Relaxed structures from a DFT study of gaseous SnMe3(OiPr); name: isopropoxotrimethyltin

They can include metastable forms and fragments. An ion may have rearranged or come apart. Learned potentials proposed many of the starting structures.

The neutral form of SnMe3(OiPr) (6 C, 16 H, 1 O and 1 Sn atoms, singlet), relaxed in ωB97X-D3(BJ):
24
pbc="F F F"
Sn -0.647 -1.001 -0.459
C 0.901 -2.451 -0.285
H 0.498 -3.468 -0.408
H 1.392 -2.386 0.697
H 1.656 -2.278 -1.065
C -1.846 -0.868 1.296
H -1.222 -0.695 2.185
H -2.408 -1.803 1.445
H -2.566 -0.041 1.206
C -1.777 -1.247 -2.237
H -2.245 -2.242 -2.276
H -1.12 -1.134 -3.111
H -2.565 -0.483 -2.293
C 0.975 2.941 -0.146
C 0.537 1.581 0.386
C 1.625 0.933 1.243
O 0.2 0.768 -0.723
H 1.207 3.637 0.676
H 0.177 3.38 -0.764
H 1.872 2.827 -0.776
H -0.358 1.734 1.027
H 1.913 1.584 2.085
H 1.283 -0.026 1.667
H 2.519 0.736 0.63

The cation of SnMe3(OiPr) (6 C, 16 H, 1 O and 1 Sn atoms, charge +1, doublet), relaxed in ωB97X-D3(BJ):
24
pbc="F F F"
Sn -0.753 -1.284 -0.413
C 0.891 -2.595 -0.302
H 0.532 -3.629 -0.416
H 1.401 -2.504 0.666
H 1.596 -2.379 -1.117
C -1.833 -0.89 1.354
H -1.161 -0.745 2.211
H -2.478 -1.755 1.57
H -2.478 -0.008 1.231
C -1.745 -1.083 -2.257
H -2.346 -1.985 -2.442
H -1.011 -0.974 -3.067
H -2.413 -0.211 -2.241
C 0.888 2.895 -0.251
C 0.524 1.554 0.366
C 1.666 1.011 1.308
O 0.421 0.562 -0.584
H 0.995 3.647 0.544
H 0.094 3.226 -0.936
H 1.834 2.825 -0.808
H -0.394 1.592 0.983
H 1.791 1.775 2.089
H 1.382 0.057 1.773
H 2.599 0.898 0.741

The anion of SnMe3(OiPr) (6 C, 16 H, 1 O and 1 Sn atoms, charge -1, doublet), relaxed in ωB97X-D3(BJ):
24
pbc="F F F"
Sn 0.515 -1.08 0.285
C 1.359 -2.746 1.592
H 0.675 -3.613 1.526
H 1.43 -2.417 2.642
H 2.36 -3.046 1.241
C -1.478 -1.078 1.179
H -1.453 -0.767 2.237
H -1.898 -2.099 1.134
H -2.143 -0.396 0.625
C 0.278 -2.299 -1.499
H -0.318 -3.198 -1.263
H 1.253 -2.63 -1.894
H -0.238 -1.714 -2.277
C -1.265 2.641 -0.823
C -0.051 1.893 -0.252
C 1.214 2.761 -0.337
O 0.117 0.689 -0.919
H -1.443 3.602 -0.304
H -2.168 2.016 -0.729
H -1.105 2.845 -1.896
H -0.257 1.732 0.835
H 1.1 3.723 0.197
H 2.065 2.212 0.098
H 1.45 2.968 -1.396

The neutral form of SnMe2(OiPr) (5 C, 13 H, 1 O and 1 Sn atoms, doublet), relaxed in ωB97X-D3(BJ):
20
pbc="F F F"
Sn 0.952 1.045 0.951
C 0.23 3.057 1.135
H 1.035 3.738 1.447
H -0.157 3.372 0.154
H -0.585 3.098 1.871
C 2.283 0.84 -0.733
H 3.146 1.513 -0.614
H 1.733 1.117 -1.646
H 2.649 -0.191 -0.832
C -0.266 -2.254 0.657
C -0.67 -1.127 -0.291
C -2.045 -1.366 -0.907
O -0.709 0.119 0.387
H -0.977 -2.312 1.497
H -0.25 -3.228 0.14
H 0.74 -2.075 1.074
H 0.073 -1.083 -1.115
H -2.807 -1.422 -0.113
H -2.311 -0.536 -1.579
H -2.065 -2.306 -1.482

The cation of SnMe2(OiPr) (5 C, 13 H, 1 O and 1 Sn atoms, charge +1, singlet), relaxed in ωB97X-D3(BJ):
20
pbc="F F F"
Sn 0.688 1.085 -0.521
C 1.388 2.076 -2.223
H 2.464 2.278 -2.116
H 1.2 1.435 -3.094
H 0.855 3.032 -2.33
C 0.801 1.586 1.514
H -0.128 1.292 2.021
H 0.974 2.666 1.617
H 1.646 1.035 1.956
C 0.166 -2.07 0.763
C -0.795 -1.527 -0.281
C -2.077 -0.956 0.303
O -0.138 -0.522 -1.101
H 0.421 -1.299 1.512
H -0.291 -2.909 1.309
H 1.09 -2.437 0.291
H -1.043 -2.323 -1
H -1.859 -0.148 1.025
H -2.727 -0.56 -0.491
H -2.635 -1.734 0.845

The anion of SnMe2(OiPr) (5 C, 13 H, 1 O and 1 Sn atoms, charge -1, singlet), relaxed in ωB97X-D3(BJ):
20
pbc="F F F"
Sn 1.63 0.801 0.291
C 0.992 2.544 1.489
H 1.608 3.429 1.243
H -0.062 2.772 1.254
H 1.078 2.355 2.573
C 1.014 1.767 -1.615
H 1.61 2.683 -1.787
H -0.051 2.05 -1.545
H 1.145 1.107 -2.491
C -1.521 -2.082 1.083
C -0.326 -1.497 0.32
C -0.476 -1.733 -1.191
O -0.208 -0.144 0.616
H -2.448 -1.568 0.773
H -1.639 -3.166 0.899
H -1.389 -1.918 2.165
H 0.582 -2.06 0.646
H -1.362 -1.191 -1.566
H 0.406 -1.342 -1.723
H -0.583 -2.807 -1.435
